Relaxed structures: Re(0001) on WO3(010) (monoclinic tungsten trioxide structure)

The metal film is strained to fit the substrate, and the learned potential PET-MAD placed it. DFT then relaxed the substrate's upper half and the film's two nearest planes, with the rest of the film rigid.

The substrate's slab alone (96 O and 32 W atoms), relaxed in r2SCAN+rVV10:
128
Lattice="-4.9554 5.3286 0 -10.8923 -10.6573 0 0 0 34.2704" pbc="T T F"
O -13.332 -5.062 5.506
O -10.078 -2.541 5.5
O -7.886 0.267 5.506
O -4.631 2.788 5.5
O -11.839 -6.628 7.172
O -6.818 -6.534 7.168
W -13.053 -5.098 7.167
W -10.271 -2.454 7.171
O -6.393 -1.299 7.172
O -1.372 -1.205 7.168
W -7.607 0.231 7.167
W -4.825 2.874 7.171
O -11.715 -3.875 7.33
O -6.269 1.454 7.33
O -12.058 -9.302 7.449
O -6.612 -3.973 7.449
O -14.489 -6.492 7.599
O -9.122 -3.933 7.634
O -9.043 -1.163 7.599
O -3.675 1.396 7.634
O -9.434 -9.123 7.674
O -3.988 -3.794 7.674
W -10.907 -8.024 7.947
W -5.461 -2.696 7.947
O -9.386 -6.577 7.955
W -8.034 -5.403 7.977
O -3.939 -1.248 7.955
W -2.587 -0.074 7.977
O -12.796 -5.304 9.489
O -10.701 -2.441 9.48
O -7.35 0.025 9.489
O -5.255 2.887 9.48
O -11.216 -7.94 9.642
O -7.598 -5.347 9.649
O -5.769 -2.612 9.642
O -2.152 -0.018 9.649
O -9.368 -9.124 11.185
W -13.015 -5.136 11.204
O -9.081 -3.785 11.218
O -3.922 -3.795 11.185
W -10.371 -2.43 11.188
W -7.569 0.192 11.204
O -3.635 1.543 11.218
W -4.925 2.899 11.188
O -9.55 -6.483 11.272
O -14.661 -6.399 11.279
O -4.104 -1.154 11.272
O -9.214 -1.071 11.279
O -11.668 -4.022 11.624
O -6.222 1.307 11.624
W -8.206 -5.394 11.748
W -2.759 -0.066 11.748
O -11.989 -9.434 11.836
W -10.837 -8.072 11.793
O -12.137 -6.699 11.801
O -6.543 -4.106 11.836
W -5.391 -2.744 11.793
O -11.85 -1.425 11.801
O -6.691 -1.37 11.801
O -6.404 3.903 11.801
O -10.335 -7.936 13.429
O -8.443 -5.219 13.435
O -4.888 -2.607 13.429
O -2.996 0.11 13.435
O -13.643 -5.219 13.567
O -10.089 -2.607 13.574
O -8.197 0.11 13.567
O -4.643 2.721 13.574
O -12.118 -6.786 15.195
O -6.968 -6.727 15.192
O -11.738 -4.117 15.153
W -10.6 -2.747 15.206
O -6.672 -1.457 15.193
O -1.521 -1.399 15.195
O -6.291 1.211 15.154
W -5.153 2.582 15.206
W -13.402 -5.403 15.252
W -7.956 -0.074 15.252
O -11.926 -9.396 15.399
O -6.481 -4.067 15.396
O -14.755 -6.478 15.725
O -9.504 -6.421 15.741
O -9.309 -1.149 15.725
O -4.058 -1.092 15.74
O -9.329 -9.122 15.787
W -10.646 -7.797 15.82
W -7.849 -5.168 15.798
O -9.129 -3.806 15.811
O -3.883 -3.793 15.787
W -5.2 -2.468 15.818
W -2.403 0.161 15.8
O -3.682 1.523 15.81
O -12.717 -5.299 17.331
O -10.906 -2.566 17.345
O -7.27 0.029 17.331
O -5.457 2.759 17.348
O -11.01 -7.839 17.524
O -7.665 -5.37 17.513
O -5.565 -2.509 17.521
O -2.22 -0.041 17.516
O -14.506 -6.648 18.991
W -12.999 -5.191 19.032
W -10.424 -2.483 19.003
O -9.061 -1.318 18.991
W -7.553 0.138 19.032
W -4.975 2.844 19.006
O -14.468 -4.099 19.333
O -9.021 1.232 19.329
O -9.367 -6.704 19.402
O -9.329 -3.946 19.368
O -3.921 -1.375 19.401
O -3.883 1.382 19.375
O -11.851 -3.904 19.516
O -6.404 1.424 19.516
O -6.723 -3.973 19.669
O -1.278 1.356 19.675
W -10.819 -8.085 19.823
O -12.05 -6.565 19.821
W -8.148 -5.402 19.83
W -5.373 -2.755 19.82
O -11.603 -1.333 19.837
O -6.603 -1.237 19.821
W -2.701 -0.074 19.834
O -6.155 3.995 19.837
O -10.531 -8.108 21.484
O -8.341 -5.313 21.501
O -5.086 -2.782 21.481
O -2.895 0.006 21.504

The substrate's slab alone (96 O and 32 W atoms), relaxed in r2SCAN+rVV10:
128
Lattice="-4.9554 5.3286 0 -10.8923 -10.6573 0 0 0 34.2704" pbc="T T F"
O -13.332 -5.062 5.506
O -10.078 -2.541 5.5
O -7.886 0.267 5.506
O -4.631 2.788 5.5
O -11.839 -6.628 7.172
O -6.818 -6.534 7.168
W -13.053 -5.098 7.167
W -10.271 -2.454 7.171
O -6.393 -1.299 7.172
O -1.372 -1.205 7.168
W -7.607 0.231 7.167
W -4.825 2.874 7.171
O -11.715 -3.875 7.33
O -6.269 1.454 7.33
O -12.058 -9.302 7.449
O -6.612 -3.973 7.449
O -14.489 -6.492 7.599
O -9.122 -3.933 7.634
O -9.043 -1.163 7.599
O -3.675 1.396 7.634
O -9.434 -9.123 7.674
O -3.988 -3.794 7.674
W -10.907 -8.024 7.947
W -5.461 -2.696 7.947
O -9.386 -6.577 7.955
W -8.034 -5.403 7.977
O -3.939 -1.248 7.955
W -2.587 -0.074 7.977
O -12.796 -5.304 9.489
O -10.701 -2.441 9.48
O -7.35 0.025 9.489
O -5.255 2.887 9.48
O -11.216 -7.94 9.642
O -7.598 -5.347 9.649
O -5.769 -2.612 9.642
O -2.152 -0.018 9.649
O -9.368 -9.124 11.185
W -13.015 -5.136 11.204
O -9.081 -3.785 11.218
O -3.922 -3.795 11.185
W -10.371 -2.43 11.188
W -7.569 0.192 11.204
O -3.635 1.543 11.218
W -4.925 2.899 11.188
O -9.55 -6.483 11.272
O -14.661 -6.399 11.279
O -4.104 -1.154 11.272
O -9.214 -1.071 11.279
O -11.668 -4.022 11.624
O -6.222 1.307 11.624
W -8.206 -5.394 11.748
W -2.759 -0.066 11.748
O -11.989 -9.434 11.836
W -10.837 -8.072 11.793
O -12.137 -6.699 11.801
O -6.543 -4.106 11.836
W -5.391 -2.744 11.793
O -11.85 -1.425 11.801
O -6.691 -1.37 11.801
O -6.404 3.903 11.801
O -10.335 -7.936 13.429
O -8.443 -5.219 13.435
O -4.888 -2.607 13.429
O -2.996 0.11 13.435
O -13.643 -5.219 13.567
O -10.089 -2.607 13.574
O -8.197 0.11 13.567
O -4.643 2.721 13.574
O -12.095 -6.754 15.2
O -6.937 -6.699 15.201
O -11.743 -4.106 15.168
W -10.592 -2.744 15.209
O -6.649 -1.425 15.2
O -1.491 -1.371 15.201
O -6.297 1.222 15.168
W -5.146 2.585 15.209
W -13.407 -5.395 15.254
W -7.961 -0.066 15.254
O -11.914 -9.351 15.377
O -6.468 -4.022 15.377
O -14.751 -6.483 15.731
O -9.46 -6.4 15.726
O -9.305 -1.154 15.731
O -4.014 -1.071 15.726
O -9.326 -9.114 15.785
W -10.617 -7.759 15.814
W -7.814 -5.136 15.798
O -9.123 -3.795 15.818
O -3.88 -3.786 15.785
W -5.171 -2.43 15.814
W -2.367 0.192 15.798
O -3.677 1.533 15.818
O -12.799 -5.348 17.354
O -10.972 -2.613 17.361
O -7.353 -0.02 17.354
O -5.526 2.716 17.361
O -10.95 -7.772 17.522
O -7.593 -5.303 17.512
O -5.504 -2.443 17.522
O -2.147 0.025 17.512
O -14.585 -6.581 19.048
W -13.236 -5.405 19.026
O -9.139 -1.252 19.048
W -7.789 -0.076 19.026
W -10.663 -2.698 19.055
W -5.216 2.631 19.055
O -9.191 -3.799 19.326
O -3.745 1.53 19.326
O -9.288 -6.496 19.398
O -14.326 -3.937 19.367
O -3.841 -1.168 19.398
O -8.88 1.392 19.367
O -11.816 -3.973 19.555
O -6.37 1.356 19.555
O -11.963 -9.204 19.678
O -6.517 -3.875 19.678
W -10.518 -7.784 19.832
O -12.018 -6.533 19.836
W -7.854 -5.1 19.835
W -5.072 -2.455 19.832
O -11.593 -1.299 19.831
O -6.572 -1.205 19.836
W -2.408 0.228 19.835
O -6.147 4.029 19.831
O -10.318 -7.869 21.502
O -8.141 -5.068 21.495
O -4.871 -2.541 21.502
O -2.695 0.261 21.495

The strained film alone (68 Re atoms), relaxed in r2SCAN+rVV10:
68
Lattice="-4.9554 5.3286 0 -10.8923 -10.6573 0 0 0 34.2704" pbc="T T F"
Re -10.805 -7.919 23.809
Re -13.544 -7.605 23.809
Re -6.436 -6.038 23.809
Re -9.174 -5.724 23.809
Re -11.913 -5.411 23.809
Re -14.652 -5.098 23.809
Re -4.805 -3.844 23.809
Re -7.544 -3.53 23.809
Re -10.283 -3.217 23.809
Re -13.022 -2.903 23.809
Re -3.174 -1.65 23.809
Re -5.913 -1.336 23.809
Re -8.652 -1.023 23.809
Re -1.543 0.545 23.809
Re -4.282 0.858 23.809
Re -7.021 1.171 23.809
Re -5.391 3.366 23.809
Re -9.525 -8.857 25.903
Re -12.264 -8.544 25.903
Re -7.894 -6.663 25.903
Re -10.633 -6.35 25.903
Re -13.372 -6.036 25.903
Re -6.263 -4.469 25.903
Re -9.002 -4.156 25.903
Re -11.741 -3.842 25.903
Re -4.633 -2.275 25.903
Re -7.372 -1.962 25.903
Re -10.111 -1.648 25.903
Re -3.002 -0.081 25.903
Re -5.741 0.233 25.903
Re -8.48 0.546 25.903
Re -4.11 2.427 25.903
Re -6.849 2.74 25.903
Re -5.218 4.934 25.903
Re -10.807 -7.923 28.199
Re -13.546 -7.609 28.199
Re -6.437 -6.042 28.199
Re -9.176 -5.729 28.199
Re -11.915 -5.415 28.199
Re -14.654 -5.102 28.199
Re -4.807 -3.848 28.199
Re -7.546 -3.535 28.199
Re -10.285 -3.221 28.199
Re -13.024 -2.908 28.199
Re -3.176 -1.654 28.199
Re -5.915 -1.34 28.199
Re -8.654 -1.027 28.199
Re -1.545 0.54 28.199
Re -4.284 0.854 28.199
Re -7.023 1.167 28.199
Re -5.393 3.361 28.199
Re -9.525 -8.863 30.424
Re -12.264 -8.55 30.424
Re -7.894 -6.669 30.424
Re -10.633 -6.356 30.424
Re -13.372 -6.042 30.424
Re -6.263 -4.475 30.424
Re -9.002 -4.162 30.424
Re -11.741 -3.848 30.424
Re -4.633 -2.281 30.424
Re -7.372 -1.967 30.424
Re -10.111 -1.654 30.424
Re -3.002 -0.087 30.424
Re -5.741 0.227 30.424
Re -8.48 0.54 30.424
Re -4.11 2.421 30.424
Re -6.849 2.734 30.424
Re -5.219 4.929 30.424
